Relaxed structures from a DFT study of Si on Ga's site in free-standing monolayer GaS

They can include metastable forms and reference structures, such as a clean host or a free molecule. Learned potentials proposed many of the starting structures, and made any amorphous part.

A slab (Ga71S72Si, charge +1), relaxed in rev-vdW-DF2:
144
Lattice="21.6599 0 0 -10.83 18.7581 0 0 0 21" pbc="T T F"
S 0 2.07 8.232
S 3.625 2.093 8.153
S 7.226 2.085 8.195
S 10.83 2.084 8.195
S 14.434 2.085 8.193
S 18.035 2.093 8.155
S -1.806 5.217 8.176
S 1.806 5.217 8.178
S 5.419 5.215 8.194
S 9.026 5.211 8.195
S 12.634 5.211 8.195
S 16.242 5.216 8.193
S -3.611 8.338 8.198
S 0 8.338 8.193
S 3.611 8.338 8.197
S 7.22 8.337 8.195
S 10.83 8.336 8.195
S 14.44 8.337 8.195
S -5.415 11.462 8.198
S -1.805 11.463 8.196
S 1.805 11.463 8.196
S 5.415 11.462 8.197
S 9.022 11.458 8.193
S 12.638 11.458 8.193
S -7.215 14.585 8.176
S -3.609 14.589 8.194
S 0 14.59 8.196
S 3.609 14.589 8.194
S 7.215 14.585 8.176
S 10.831 14.572 8.154
S -9.037 17.723 8.232
S -5.408 17.714 8.178
S -1.804 17.716 8.198
S 1.804 17.717 8.198
S 5.408 17.714 8.175
S 9.038 17.723 8.233
Ga 3.638 0.02 9.244
Ga 18.021 0.019 9.244
Ga 1.837 3.14 9.244
Ga 19.824 3.142 9.245
Ga 9.028 15.597 9.243
Ga 12.633 15.598 9.244
Ga 0 0.001 9.297
Ga 7.226 0.001 9.284
Ga 10.83 0.003 9.291
Ga 14.435 0.002 9.283
Ga 5.427 3.134 9.276
Ga 9.031 3.131 9.289
Ga 12.629 3.13 9.289
Ga 16.231 3.134 9.275
Ga -3.614 6.257 9.283
Ga -0.001 6.257 9.276
Ga 3.615 6.257 9.284
Ga 7.227 6.256 9.288
Ga 10.83 6.253 9.289
Ga 14.434 6.256 9.288
Ga -1.805 9.382 9.289
Ga 1.805 9.381 9.288
Ga 5.418 9.378 9.291
Ga 9.025 9.372 9.288
Ga 12.635 9.372 9.288
Ga 16.242 9.378 9.291
Ga -7.219 12.5 9.284
Ga -3.608 12.504 9.289
Ga 0 12.505 9.289
Ga 3.608 12.504 9.288
Ga 7.219 12.5 9.283
Ga 10.83 12.49 9.275
Ga -5.412 15.629 9.275
Ga -1.803 15.631 9.289
Ga 1.803 15.631 9.289
Ga 5.412 15.63 9.274
Ga 7.218 0.003 11.748
Ga 14.443 0.003 11.747
Ga 3.652 0.055 11.695
Ga 18.007 0.054 11.694
Ga 1.874 3.134 11.695
Ga 5.435 3.138 11.741
Ga 9.032 3.13 11.75
Ga 12.628 3.13 11.75
Ga 16.224 3.139 11.74
Ga 19.788 3.136 11.696
Ga -0.001 6.247 11.735
Ga 3.612 6.249 11.747
Ga 18.049 6.249 11.747
Ga 7.227 6.256 11.749
Ga 14.434 6.257 11.749
Ga -1.804 9.378 11.749
Ga 1.805 9.378 11.749
Ga 9.025 9.372 11.749
Ga 12.635 9.372 11.749
Ga -3.61 12.506 11.749
Ga 3.611 12.506 11.749
Ga 7.224 12.506 11.747
Ga 10.83 12.482 11.74
Ga 14.436 12.506 11.747
Ga -5.42 15.634 11.735
Ga -1.806 15.632 11.749
Ga 1.806 15.632 11.749
Ga 5.421 15.635 11.734
Ga 9.052 15.567 11.694
Ga 12.609 15.568 11.695
Si 0 0 11.76
Ga 10.83 0.003 11.753
Ga 10.83 6.253 11.751
Ga 5.418 9.377 11.752
Ga 16.242 9.378 11.752
Ga 0 12.505 11.75
S 0 1.973 12.719
S -9.121 17.772 12.719
S 9.122 17.772 12.717
S 3.618 2.089 12.847
S 7.22 2.085 12.839
S 10.83 2.085 12.847
S 14.44 2.085 12.839
S 18.041 2.089 12.844
S -1.792 5.177 12.833
S 1.792 5.176 12.831
S 5.416 5.21 12.839
S 9.025 5.211 12.845
S 12.635 5.211 12.844
S 16.244 5.21 12.839
S -3.607 8.329 12.841
S 0 8.322 12.837
S 3.607 8.329 12.842
S 7.221 8.337 12.846
S 10.83 8.337 12.844
S 14.439 8.337 12.846
S -5.42 11.47 12.841
S -1.807 11.462 12.842
S 1.807 11.462 12.842
S 5.421 11.47 12.841
S 9.026 11.463 12.839
S 12.634 11.463 12.839
S -7.243 14.618 12.833
S -3.623 14.597 12.837
S 0 14.592 12.843
S 3.624 14.597 12.835
S 7.243 14.618 12.832
S 10.83 14.58 12.845
S -5.451 17.721 12.832
S -1.813 17.717 12.842
S 1.814 17.717 12.841
S 5.451 17.722 12.833

A slab (Ga71S72Si, net moment 1 μB), relaxed in rev-vdW-DF2:
144
Lattice="21.6599 0 0 -10.83 18.7581 0 0 0 21" pbc="T T F"
S 8.963 17.681 8.078
S 10.816 2.082 8.248
S 14.425 2.086 8.223
S 18.039 2.103 8.188
S -1.805 5.22 8.229
S 12.625 5.209 8.237
S 16.238 5.219 8.224
S -3.608 8.341 8.235
S 0.002 8.336 8.247
S 7.211 8.326 8.248
S 10.824 8.33 8.237
S 14.439 8.337 8.231
S -5.41 11.462 8.236
S -1.803 11.464 8.244
S 1.804 11.46 8.243
S 5.41 11.452 8.24
S 9.019 11.45 8.224
S 12.638 11.454 8.225
S -7.212 14.584 8.23
S -3.61 14.592 8.248
S -0.004 14.59 8.244
S 3.601 14.584 8.222
S 7.207 14.57 8.194
S 10.841 14.572 8.188
S 1.793 17.717 8.24
S 5.391 17.715 8.193
S -0.011 2.064 8.259
S 3.601 2.079 8.252
S 7.206 2.079 8.266
S 1.798 5.195 8.259
S 5.404 5.2 8.265
S 9.013 5.203 8.252
S 3.606 8.326 8.256
S -9.043 17.716 8.259
S -5.432 17.718 8.261
S -1.816 17.717 8.257
Ga 9.022 15.642 9.226
Ga 7.226 18.751 9.226
Ga 14.438 0 9.314
Ga 1.791 3.091 9.349
Ga 9.015 3.122 9.348
Ga 12.626 3.125 9.328
Ga 16.235 3.129 9.301
Ga 19.839 3.128 9.299
Ga 7.211 6.246 9.347
Ga 10.822 6.248 9.334
Ga -0.001 6.25 9.337
Ga 14.434 6.254 9.322
Ga 18.046 6.256 9.321
Ga -5.416 9.378 9.327
Ga -1.805 9.379 9.334
Ga 1.804 9.378 9.341
Ga 5.41 9.374 9.341
Ga 9.019 9.372 9.328
Ga 12.632 9.374 9.323
Ga -7.219 12.5 9.322
Ga -3.609 12.505 9.334
Ga 0.001 12.506 9.336
Ga 3.609 12.506 9.327
Ga 7.219 12.504 9.314
Ga 10.827 12.497 9.302
Ga -5.418 15.632 9.338
Ga -1.806 15.631 9.342
Ga 1.805 15.631 9.327
Ga 5.414 15.632 9.29
Ga 12.629 15.616 9.299
Ga 10.751 18.708 9.312
Ga -0.007 18.756 9.341
Ga 3.574 0.007 9.352
Ga 5.4 3.118 9.357
Ga 3.596 6.243 9.352
Ga -3.626 18.75 9.353
Ga 18.118 0.045 11.684
Si 0.204 0.118 11.746
Ga 5.447 15.65 11.748
Ga 9.098 15.669 11.684
Ga 3.598 0.012 11.799
Ga 10.842 -0.001 11.801
Ga 14.479 0.007 11.774
Ga 1.808 3.105 11.796
Ga 5.402 3.119 11.82
Ga 9.019 3.122 11.807
Ga 12.63 3.124 11.788
Ga 16.232 3.134 11.761
Ga 19.806 3.154 11.755
Ga 3.598 6.249 11.813
Ga 7.213 6.249 11.807
Ga -3.612 6.263 11.782
Ga -0.001 6.255 11.796
Ga 10.825 6.25 11.794
Ga 14.436 6.255 11.782
Ga -5.413 9.38 11.786
Ga -1.802 9.382 11.793
Ga 1.809 9.386 11.801
Ga 5.42 9.39 11.801
Ga 9.021 9.376 11.788
Ga 12.634 9.375 11.782
Ga -7.212 12.498 11.783
Ga -3.606 12.505 11.794
Ga 0.01 12.511 11.796
Ga 3.624 12.52 11.787
Ga 7.245 12.535 11.775
Ga 10.83 12.491 11.762
Ga -5.413 15.628 11.797
Ga -1.797 15.632 11.802
Ga 1.825 15.636 11.787
Ga 12.634 15.573 11.756
Ga -3.617 18.75 11.814
S 9.239 17.84 12.709
S 18.036 2.082 12.846
S 10.821 14.58 12.848
S 7.284 14.658 12.824
S 5.507 17.738 12.824
S -0.058 2.064 12.865
S 3.591 2.074 12.922
S 7.213 2.079 12.903
S 10.832 2.083 12.892
S 14.446 2.087 12.871
S -1.812 5.213 12.882
S 1.788 5.203 12.901
S 5.407 5.208 12.903
S 9.023 5.209 12.894
S 12.635 5.209 12.879
S 16.243 5.21 12.866
S -3.611 8.34 12.881
S 0 8.34 12.889
S 3.613 8.345 12.894
S 7.221 8.339 12.891
S 10.829 8.338 12.88
S 14.439 8.337 12.876
S -5.413 11.46 12.882
S -1.798 11.467 12.885
S 1.82 11.476 12.886
S 5.438 11.492 12.874
S 9.03 11.467 12.871
S 12.633 11.463 12.867
S -7.221 14.581 12.883
S -3.607 14.588 12.889
S 0.018 14.596 12.886
S 3.648 14.612 12.866
S -9.069 17.676 12.862
S -5.428 17.704 12.904
S -1.796 17.714 12.895
S 1.842 17.722 12.874

A slab (Ga71S72Si, charge -1), relaxed in rev-vdW-DF2:
144
Lattice="21.6599 0 0 -10.83 18.7581 0 0 0 21" pbc="T T F"
S 0.003 2.092 8.148
S 18.036 2.061 8.144
S 1.811 5.22 8.132
S 10.803 14.589 8.143
S -9.017 17.715 8.148
S -5.403 17.716 8.131
S 8.952 17.674 8.123
S 3.619 2.09 8.186
S 7.224 2.083 8.175
S 10.831 2.084 8.155
S 14.437 2.079 8.152
S -1.801 5.217 8.157
S 5.416 5.215 8.175
S 9.028 5.212 8.16
S 12.639 5.212 8.157
S 16.249 5.208 8.159
S -3.612 8.335 8.163
S -0.003 8.332 8.169
S 3.608 8.333 8.167
S 7.22 8.338 8.155
S 10.833 8.34 8.157
S 14.442 8.338 8.16
S -5.418 11.463 8.163
S -1.811 11.46 8.16
S 1.796 11.458 8.16
S 5.403 11.456 8.152
S 9.019 11.463 8.152
S 12.635 11.468 8.159
S -7.213 14.59 8.157
S -3.616 14.589 8.169
S -0.009 14.584 8.16
S 3.597 14.582 8.159
S 7.201 14.578 8.157
S -1.809 17.716 8.167
S 1.793 17.709 8.152
S 5.395 17.705 8.157
Ga 12.64 3.122 9.245
Ga 16.252 3.113 9.244
Ga 19.849 3.109 9.212
Ga 10.834 6.255 9.248
Ga 14.447 6.251 9.248
Ga 5.412 9.379 9.249
Ga 9.024 9.386 9.246
Ga 12.637 9.387 9.248
Ga 3.603 12.501 9.25
Ga 7.207 12.503 9.247
Ga 10.822 12.519 9.244
Ga 1.798 15.628 9.25
Ga 12.617 15.636 9.212
Ga 3.602 18.748 9.247
Ga 10.74 18.707 9.22
Ga -0.002 18.756 9.249
Ga 3.593 0.009 9.28
Ga 1.804 3.107 9.28
Ga 5.42 3.129 9.271
Ga 9.03 3.125 9.253
Ga -3.602 6.246 9.253
Ga 0.024 6.234 9.252
Ga 3.59 6.242 9.259
Ga 7.221 6.257 9.253
Ga -5.413 9.38 9.254
Ga -1.806 9.376 9.254
Ga 1.802 9.374 9.254
Ga -7.221 12.516 9.253
Ga -3.613 12.506 9.254
Ga -0.006 12.502 9.251
Ga -1.81 15.631 9.254
Ga 5.405 15.626 9.261
Ga 8.998 15.619 9.293
Ga -5.42 15.662 9.251
Ga -3.629 18.746 9.258
Ga 7.195 18.741 9.293
Si 0.964 0.557 11.266
Ga 3.676 0.038 11.72
Ga 5.448 3.146 11.729
Ga 9.043 3.128 11.71
Ga 12.648 3.122 11.704
Ga 16.262 3.102 11.704
Ga 19.839 3.082 11.666
Ga 1.869 3.165 11.721
Ga -3.593 6.235 11.712
Ga 0.028 6.233 11.719
Ga 14.452 6.25 11.708
Ga 3.601 6.26 11.725
Ga 7.23 6.267 11.711
Ga 10.839 6.258 11.707
Ga -5.412 9.381 11.714
Ga -1.806 9.376 11.711
Ga 1.802 9.375 11.714
Ga 5.417 9.387 11.707
Ga 9.028 9.393 11.704
Ga 12.639 9.391 11.708
Ga -7.227 12.53 11.712
Ga -3.613 12.506 11.711
Ga -0.006 12.502 11.712
Ga 3.604 12.502 11.71
Ga 7.209 12.518 11.705
Ga 10.817 12.532 11.703
Ga -1.809 15.631 11.714
Ga 1.799 15.628 11.71
Ga 5.413 15.631 11.724
Ga 12.589 15.641 11.666
Ga -5.417 15.665 11.718
Ga -3.608 18.747 11.725
Ga 3.615 18.742 11.705
Ga 0.008 18.756 11.707
Ga 9.003 15.734 11.758
Ga 7.297 18.688 11.758
S 0.02 2.012 12.699
S -9.078 17.77 12.698
S 3.67 2.119 12.84
S 7.252 2.087 12.808
S 10.845 2.084 12.8
S 14.444 2.077 12.792
S 18.052 2.068 12.793
S -1.785 5.173 12.783
S 5.433 5.237 12.808
S 9.037 5.217 12.799
S 12.643 5.211 12.795
S 16.252 5.199 12.793
S -3.608 8.327 12.802
S -0.006 8.333 12.798
S 7.228 8.35 12.8
S 10.834 8.344 12.795
S 14.441 8.337 12.799
S 3.617 8.352 12.803
S -5.422 11.47 12.802
S -1.811 11.46 12.804
S 1.797 11.46 12.802
S 5.409 11.461 12.799
S 9.021 11.47 12.792
S 12.629 11.475 12.793
S -7.243 14.626 12.783
S -3.616 14.586 12.798
S -0.007 14.584 12.802
S 3.594 14.58 12.8
S 7.202 14.57 12.8
S 10.817 14.6 12.793
S -1.788 17.715 12.802
S 1.8 17.711 12.799
S 5.389 17.71 12.8
S 9.031 17.72 12.817
S 1.822 5.269 12.877
S -5.356 17.702 12.876
